Relaxed crystal structures

SrNiCo2O6 (C2/m), relaxed in r2SCAN+U:
{"group": "C2/m", "cell": {"a": 4.854, "b": 8.407, "c": 5.999, "beta": 104.83}, "sites": [["Sr", "2c", 0, 0, 0.5], ["Ni", "2b", 0, 0.5, 0], ["Co", "4g", 0, 0.1675, 0], ["O", "4i", 0.2247, 0, 0.1686], ["O", "8j", 0.2184, 0.3357, 0.1704]]}

SrNiCo2O6 (P-31m), relaxed in r2SCAN+U:
{"group": "P-31m", "cell": {"a": 4.842, "c": 5.917}, "sites": [["Sr", "1b", 0, 0, 0.5], ["Ni", "1a", 0, 0, 0], ["Co", "2c", "1/3", "2/3", 0], ["O", "6k", 0.3287, 0, 0.1676]]}

SrNiAl2O6 (P-31m), relaxed in r2SCAN+U:
{"group": "P-31m", "cell": {"a": 4.85, "c": 5.91}, "sites": [["Sr", "1b", 0, 0, 0.5], ["Ni", "1a", 0, 0, 0], ["Al", "2c", "1/3", "2/3", 0], ["O", "6k", 0.3286, 0, 0.1669]]}
